Relaxed crystal structures

SrMnO2 (P63mc), relaxed in r2SCAN:
{"group": "P6_3mc", "cell": {"a": 3.542, "c": 11.405}, "sites": [["Sr", "2b", "1/3", "2/3", 0.295], ["Mn", "2a", 0, 0, 0.0264], ["O", "2a", 0, 0, 0.194], ["O", "2b", "1/3", "2/3", 0.9525]]}

Sr2Ru2O7 (Ima2), relaxed in r2SCAN:
{"group": "Ima2", "cell": {"a": 10.266, "b": 7.618, "c": 7.312}, "sites": [["Sr", "4a", 0, 0, 0], ["Sr", "4b", 0.25, 0.2335, 0.2522], ["Ru", "4a", 0, 0, 0.5064], ["Ru", "4b", 0.25, 0.7497, 0.2562], ["O", "4b", 0.25, 0.6602, 0.5023], ["O", "8c", 0.0917, 0.2187, 0.5017], ["O", "8c", 0.1191, 0.5693, 0.8016], ["O", "8c", 0.1188, 0.5748, 0.1976]]}

Sr3Fe4O9 (Pm), relaxed in PBEsol:
{"group": "Pm", "cell": {"a": 5.511, "b": 15.773, "c": 5.736, "beta": 117.49}, "sites": [["Sr", "2c", 0, 0.1091, 0], ["Sr", "2c", 0.3123, 0.3853, 0.6251], ["Sr", "2c", 0.6699, 0.2243, 0.2977], ["Fe", "1a", 0.4189, 0, 0.9352], ["Fe", "1a", 0.6792, 0, 0.4515], ["Fe", "1b", 0.6421, 0.5, 0.2595], ["Fe", "1b", 0.9054, 0.5, 0.8303], ["Fe", "2c", 0.0243, 0.2998, 0.9622], ["Fe", "2c", 0.3912, 0.1863, 0.6592], ["O", "1a", 0.0367, 0, 0.7069], ["O", "1a", 0.3194, 0, 0.2204], ["O", "1a", 0.7939, 0, 0.1807], ["O", "1b", 0.5291, 0.5, 0.4973], ["O", "1b", 0.6386, 0.5, 0.956], ["O", "1b", 0.9835, 0.5, 0.505], ["O", "2c", 0.0983, 0.2495, 0.7088], ["O", "2c", 0.1313, 0.4084, 0.9773], ["O", "2c", 0.2144, 0.245, 0.2961], ["O", "2c", 0.4415, 0.1184, 0.9393], ["O", "2c", 0.6096, 0.1148, 0.558], ["O", "2c", 0.6624, 0.2709, 0.8574]]}

SrMnO2 (Pmmn), relaxed in r2SCAN:
{"group": "Pmmn", "origin": 2, "cell": {"a": 3.447, "b": 4.122, "c": 7.915}, "sites": [["Sr", "2a", 0.25, 0.25, 0.1629], ["Mn", "2a", 0.25, 0.25, 0.5916], ["O", "2a", 0.25, 0.25, 0.8535], ["O", "2b", 0.25, 0.75, 0.5744]]}

SrCoO2 (Pmn21), relaxed in r2SCAN:
{"group": "Pmn2_1", "cell": {"a": 3.683, "b": 8.236, "c": 3.687}, "sites": [["Sr", "2a", 0, 0.6583, 0.91], ["Co", "2a", 0, 0.1046, -0.0935], ["O", "2a", 0, 0.3507, 0.8916], ["O", "2a", 0, 0.9183, 0.5891]]}

SrCoO2 (Pca21), relaxed in r2SCAN:
{"group": "Pca2_1", "cell": {"a": 5.358, "b": 8.187, "c": 5.302}, "sites": [["Sr", "4a", 0.5124, 0.3432, 0.01], ["Co", "4a", 0.051, 0.1057, -0.0003], ["O", "4a", 0.9924, 0.3498, 0.0181], ["O", "4a", 0.3858, 0.0754, 0.1466]]}

SrMnO2 (Pca21), relaxed in r2SCAN:
{"group": "Pca2_1", "cell": {"a": 5.361, "b": 8.468, "c": 5.339}, "sites": [["Sr", "4a", 0.5096, 0.3496, 0.01], ["Mn", "4a", 0.0401, 0.1065, 0.0038], ["O", "4a", 0.9891, 0.3509, 0.024], ["O", "4a", 0.3942, 0.0895, 0.1314]]}

Sr2MnO3 (Pca21), relaxed in r2SCAN:
{"group": "Pca2_1", "cell": {"a": 5.247, "b": 13.738, "c": 5.244}, "sites": [["Sr", "4a", 0.5063, 0.2203, 0.012], ["Sr", "4a", 1.001, 0.407, 0.0165], ["Mn", "4a", 0.0384, 0.0678, 0.0027], ["O", "4a", 0.9945, 0.2205, 0.0207], ["O", "4a", 0.4038, 0.057, 0.1224], ["O", "4a", 0.4988, 0.4079, 0.0188]]}

Sr2MnO3 (Pca21), relaxed in r2SCANh:
{"group": "Pca2_1", "cell": {"a": 5.234, "b": 13.818, "c": 5.218}, "sites": [["Sr", "4a", 0.5067, 0.2223, 0.012], ["Sr", "4a", 0.0011, 0.4076, 0.0165], ["Mn", "4a", 0.0437, 0.0684, -0.0023], ["O", "4a", 0.9951, 0.2216, 0.0205], ["O", "4a", 0.4145, 0.0588, 0.1109], ["O", "4a", 0.4992, 0.4087, 0.0185]]}

SrMnO2 (Cmc21), relaxed in r2SCAN:
{"group": "Cmc2_1", "cell": {"a": 3.249, "b": 12.749, "c": 5.611}, "sites": [["Sr", "4a", 0, 0.9214, 0.52], ["Mn", "4a", 0, 0.3158, 0.003], ["O", "4a", 0, 0.4509, 0.8436], ["O", "4a", 0, 0.2705, 0.3534]]}

Sr5MnO6 (Pca21), relaxed in r2SCAN:
{"group": "Pca2_1", "cell": {"a": 6.259, "b": 3.664, "c": 35.377}, "sites": [["Sr", "4a", 0.063, 0.2494, 0], ["Sr", "4a", 0.0637, 0.2761, 0.2535], ["Sr", "4a", 0.1042, 0.2504, 0.5845], ["Sr", "4a", 0.2286, 0.7522, 0.1689], ["Sr", "4a", 0.2301, 0.7437, 0.9154], ["Mn", "4a", 0.0613, 0.1185, 0.8296], ["O", "4a", 0.0631, 0.2496, 0.1295], ["O", "4a", 0.0645, 0.2473, 0.8801], ["O", "4a", 0.1025, 0.2496, 0.4606], ["O", "4a", 0.1041, 0.2368, 0.714], ["O", "4a", 0.2277, 0.8245, 0.2974], ["O", "4a", 0.2303, 0.7502, 0.045]]}

Sr2MnO3 (Immm), relaxed in r2SCAN:
{"group": "Immm", "cell": {"a": 3.581, "b": 3.888, "c": 12.677}, "sites": [["Sr", "4i", 0, 0, 0.3527], ["Mn", "2a", 0, 0, 0], ["O", "2d", 0.5, 0, 0.5], ["O", "4i", 0, 0, 0.1543]]}

Sr2MnO3 (Pnma), relaxed in r2SCAN:
{"group": "Pnma", "cell": {"a": 9.912, "b": 3.549, "c": 10.363}, "sites": [["Sr", "4c", 0.1612, 0.25, 0.4785], ["Sr", "4c", 0.5108, 0.25, 0.6643], ["Mn", "4c", 0.253, 0.25, 0.2065], ["O", "4c", 0.1312, 0.25, 0.0564], ["O", "4c", 0.4389, 0.25, 0.1355], ["O", "4c", 0.2786, 0.25, 0.7963]]}

Sr2MnO3 (Pmn21), relaxed in r2SCAN:
{"group": "Pmn2_1", "cell": {"a": 3.666, "b": 13.826, "c": 3.688}, "sites": [["Sr", "2a", 0, 0.7792, 0], ["Sr", "2a", 0, 0.4072, -0.0097], ["Mn", "2a", 0, 0.0678, 0.0301], ["O", "2a", 0, 0.2215, 0.9804], ["O", "2a", 0, 0.9416, 0.7682], ["O", "2a", 0, 0.5922, -0.0137]]}

Sr3MnO4 (Pmn21), relaxed in r2SCAN:
{"group": "Pmn2_1", "cell": {"a": 3.66, "b": 19, "c": 3.675}, "sites": [["Sr", "2a", 0, 0.8389, 0], ["Sr", "2a", 0, 0.2969, 0.9904], ["Sr", "2a", 0, 0.5677, 0.9888], ["Mn", "2a", 0, 0.0495, 0.0306], ["O", "2a", 0, 0.1616, 0.9814], ["O", "2a", 0, 0.9573, 0.7707], ["O", "2a", 0, 0.7027, 0.987], ["O", "2a", 0, 0.4321, 0.9883]]}

Sr3MnO4 (Pmmm), relaxed in r2SCAN:
{"group": "Pmmm", "cell": {"a": 3.643, "b": 3.77, "c": 8.879}, "sites": [["Sr", "2t", 0.5, 0.5, 0.2096], ["Sr", "1c", 0, 0, 0.5], ["Mn", "1a", 0, 0, 0], ["O", "1e", 0, 0.5, 0], ["O", "2q", 0, 0, 0.2186], ["O", "1h", 0.5, 0.5, 0.5]]}

Sr3MnO4 (Pca21), relaxed in r2SCAN:
{"group": "Pca2_1", "cell": {"a": 5.216, "b": 18.933, "c": 5.214}, "sites": [["Sr", "4a", 0.5059, 0.1609, 0.012], ["Sr", "4a", 0.0008, 0.2968, 0.0163], ["Sr", "4a", 0.5001, 0.4323, 0.0171], ["Mn", "4a", 0.0383, 0.0496, 0.0017], ["O", "4a", 0.9954, 0.1609, 0.0198], ["O", "4a", 0.4073, 0.0419, 0.1186], ["O", "4a", 0.4992, 0.2974, 0.0182], ["O", "4a", -0.0001, 0.432, 0.0174]]}
